Relaxed structures: Rb2Ra2O3

In Rb2Ra2O3, a fraction x of the O atoms was replaced by S. Every composition used one cell of 7 atoms with 3 of these sites, and the atoms and the lattice relaxed.

Rb2Ra2O3 (C2/m), relaxed in PBEsol (our DFT code):
{"group": "C2/m", "cell": {"a": 13.487, "b": 4.008, "c": 6.989, "beta": 102.42}, "sites": [["O", "2a", 0, 0, 0], ["O", "4i", 0.2426, 0, 0.7822], ["Ra", "4i", 0.1249, 0.5, 0.8984], ["Rb", "4i", 0.1493, 0, 0.3647]]}

Rb2Ra2O3 (C2/m), relaxed in r2SCAN (our DFT code):
{"group": "C2/m", "cell": {"a": 13.623, "b": 4.051, "c": 7.063, "beta": 102.68}, "sites": [["O", "2a", 0, 0, 0], ["O", "4i", 0.2415, 0, 0.7808], ["Ra", "4i", 0.1252, 0.5, 0.8995], ["Rb", "4i", 0.1497, 0, 0.3644]]}

Rb2Ra2O3 (C2/m), relaxed in LDA (VASP):
{"group": "C2/m", "cell": {"a": 13.271, "b": 3.959, "c": 6.838, "beta": 102.88}, "sites": [["O", "2a", 0, 0, 0], ["O", "4i", 0.2449, 0, 0.7839], ["Ra", "4i", 0.1229, 0.5, 0.8896], ["Rb", "4i", 0.1486, 0, 0.3647]]}

Rb2Ra2O3 (C2/m), relaxed in vdW-DF2 (VASP):
{"group": "C2/m", "cell": {"a": 13.946, "b": 4.144, "c": 7.221, "beta": 102.17}, "sites": [["O", "2a", 0, 0, 0], ["O", "4i", 0.2414, 0, 0.7787], ["Ra", "4i", 0.1254, 0.5, 0.8982], ["Rb", "4i", 0.1483, 0, 0.3666]]}

Rb2Ra2O3 (C2/m), relaxed in r2SCAN+D4 (our DFT code):
{"group": "C2/m", "cell": {"a": 13.575, "b": 4.039, "c": 7.03, "beta": 102.73}, "sites": [["O", "2a", 0, 0, 0], ["O", "4i", 0.242, 0, 0.7805], ["Ra", "4i", 0.1248, 0.5, 0.8978], ["Rb", "4i", 0.1494, 0, 0.3649]]}

Rb2Ra2O3 (C2/m), relaxed in r2SCANh (our DFT code):
{"group": "C2/m", "cell": {"a": 13.609, "b": 4.04, "c": 7.062, "beta": 102.65}, "sites": [["O", "2a", 0, 0, 0], ["O", "4i", 0.2405, 0, 0.7796], ["Ra", "4i", 0.1254, 0.5, 0.9009], ["Rb", "4i", 0.1504, 0, 0.3641]]}

Rb2Ra2SO2 (C2/m), relaxed in PBEsol (our DFT code):
{"group": "C2/m", "cell": {"a": 15.221, "b": 4.26, "c": 6.881, "beta": 99.62}, "sites": [["O", "4i", 0.2423, 0, 0.7852], ["Ra", "4i", 0.1455, 0.5, 0.8953], ["Rb", "4i", 0.1584, 0, 0.3794], ["S", "2a", 0, 0, 0]]}

Rb2Ra2SO2 (C2/m), relaxed in r2SCAN (our DFT code):
{"group": "C2/m", "cell": {"a": 15.407, "b": 4.318, "c": 6.914, "beta": 99.11}, "sites": [["O", "4i", 0.2431, 0, 0.7844], ["Ra", "4i", 0.1463, 0.5, 0.8958], ["Rb", "4i", 0.1585, 0, 0.3809], ["S", "2a", 0, 0, 0]]}

Rb2Ra2SO2 (C2/m), relaxed in LDA (VASP):
{"group": "C2/m", "cell": {"a": 15.059, "b": 4.215, "c": 6.72, "beta": 99.48}, "sites": [["O", "4i", 0.244, 0, 0.7849], ["Ra", "4i", 0.145, 0.5, 0.8886], ["Rb", "4i", 0.1592, 0, 0.3792], ["S", "2a", 0, 0, 0]]}

Rb2Ra2SO2 (C2/m), relaxed in vdW-DF2 (VASP):
{"group": "C2/m", "cell": {"a": 15.675, "b": 4.407, "c": 7.089, "beta": 99.28}, "sites": [["O", "4i", 0.2432, 0, 0.7828], ["Ra", "4i", 0.1452, 0.5, 0.895], ["Rb", "4i", 0.1568, 0, 0.383], ["S", "2a", 0, 0, 0]]}

Rb2Ra2SO2 (C2/m), relaxed in r2SCAN+D4 (our DFT code):
{"group": "C2/m", "cell": {"a": 15.353, "b": 4.309, "c": 6.864, "beta": 98.76}, "sites": [["O", "4i", 0.244, 0, 0.7839], ["Ra", "4i", 0.1464, 0.5, 0.8947], ["Rb", "4i", 0.1576, 0, 0.3828], ["S", "2a", 0, 0, 0]]}

Rb2Ra2SO2 (C2/m), relaxed in r2SCANh (our DFT code):
{"group": "C2/m", "cell": {"a": 15.409, "b": 4.308, "c": 6.911, "beta": 99.31}, "sites": [["O", "4i", 0.2423, 0, 0.784], ["Ra", "4i", 0.1463, 0.5, 0.8963], ["Rb", "4i", 0.1592, 0, 0.3806], ["S", "2a", 0, 0, 0]]}

Rb2Ra2S2O (Cm), relaxed in PBEsol (our DFT code):
{"group": "Cm", "cell": {"a": 15.331, "b": 4.404, "c": 7.892, "beta": 101.14}, "sites": [["O", "2a", 0.2591, 0.5, 0.1867], ["Ra", "2a", 0.1319, 0.5, 0.9288], ["Ra", "2a", 0.3549, 0, 0.1163], ["Rb", "2a", 0.164, 0, 0.3472], ["Rb", "2a", 0.3609, 0.5, 0.6461], ["S", "2a", 0.2336, 0, 0.7488], ["S", "2a", 0.4955, 0.5, 0.0262]]}

Rb2Ra2S2O (Cm), relaxed in r2SCAN (our DFT code):
{"group": "Cm", "cell": {"a": 15.541, "b": 4.467, "c": 7.937, "beta": 101.52}, "sites": [["O", "2a", 0.2605, 0.5, 0.1931], ["Ra", "2a", 0.1328, 0.5, 0.9313], ["Ra", "2a", 0.3558, 0, 0.1178], ["Rb", "2a", 0.1647, 0, 0.346], ["Rb", "2a", 0.3582, 0.5, 0.6377], ["S", "2a", 0.2328, 0, 0.7495], ["S", "2a", 0.4952, 0.5, 0.0245]]}

Rb2Ra2S2O (Cm), relaxed in r2SCAN+D4 (our DFT code):
{"group": "Cm", "cell": {"a": 15.491, "b": 4.456, "c": 7.871, "beta": 101.75}, "sites": [["O", "2a", 0.2613, 0.5, 0.1976], ["Ra", "2a", 0.133, 0.5, 0.9315], ["Ra", "2a", 0.3569, 0, 0.1202], ["Rb", "2a", 0.1643, 0, 0.3461], ["Rb", "2a", 0.3569, 0.5, 0.6317], ["S", "2a", 0.2329, 0, 0.7502], ["S", "2a", 0.4948, 0.5, 0.0228]]}

Rb2Ra2S2O (Cm), relaxed in r2SCANh (our DFT code):
{"group": "Cm", "cell": {"a": 15.526, "b": 4.458, "c": 7.933, "beta": 101.48}, "sites": [["O", "2a", 0.2607, 0.5, 0.1933], ["Ra", "2a", 0.133, 0.5, 0.9321], ["Ra", "2a", 0.3557, 0, 0.1173], ["Rb", "2a", 0.165, 0, 0.3459], ["Rb", "2a", 0.3577, 0.5, 0.6375], ["S", "2a", 0.2325, 0, 0.7491], ["S", "2a", 0.4953, 0.5, 0.0247]]}

Rb2Ra2S3 (C2/m), relaxed in PBEsol (our DFT code):
{"group": "C2/m", "cell": {"a": 15.677, "b": 4.627, "c": 8.31, "beta": 103.86}, "sites": [["Ra", "4i", 0.1275, 0.5, 0.9122], ["Rb", "4i", 0.1551, 0, 0.3564], ["S", "2a", 0, 0, 0], ["S", "4i", 0.2253, 0, 0.7602]]}

Rb2Ra2S3 (C2/m), relaxed in r2SCAN (our DFT code):
{"group": "C2/m", "cell": {"a": 15.89, "b": 4.691, "c": 8.441, "beta": 104.12}, "sites": [["Ra", "4i", 0.1274, 0.5, 0.9116], ["Rb", "4i", 0.1558, 0, 0.3557], ["S", "2a", 0, 0, 0], ["S", "4i", 0.2249, 0, 0.7597]]}

Rb2Ra2S3 (C2/m), relaxed in LDA (VASP):
{"group": "C2/m", "cell": {"a": 15.52, "b": 4.588, "c": 8.194, "beta": 104.36}, "sites": [["Ra", "4i", 0.1263, 0.5, 0.9093], ["Rb", "4i", 0.1563, 0, 0.3556], ["S", "2a", 0, 0, 0], ["S", "4i", 0.2254, 0, 0.7594]]}

Rb2Ra2S3 (C2/m), relaxed in r2SCAN+D4 (our DFT code):
{"group": "C2/m", "cell": {"a": 15.823, "b": 4.678, "c": 8.411, "beta": 104.23}, "sites": [["Ra", "4i", 0.1271, 0.5, 0.9106], ["Rb", "4i", 0.1554, 0, 0.3561], ["S", "2a", 0, 0, 0], ["S", "4i", 0.2251, 0, 0.7592]]}

Rb2Ra2S3 (C2/m), relaxed in r2SCANh (our DFT code):
{"group": "C2/m", "cell": {"a": 15.876, "b": 4.685, "c": 8.436, "beta": 104.15}, "sites": [["Ra", "4i", 0.1274, 0.5, 0.9118], ["Rb", "4i", 0.1561, 0, 0.3559], ["S", "2a", 0, 0, 0], ["S", "4i", 0.2247, 0, 0.7596]]}
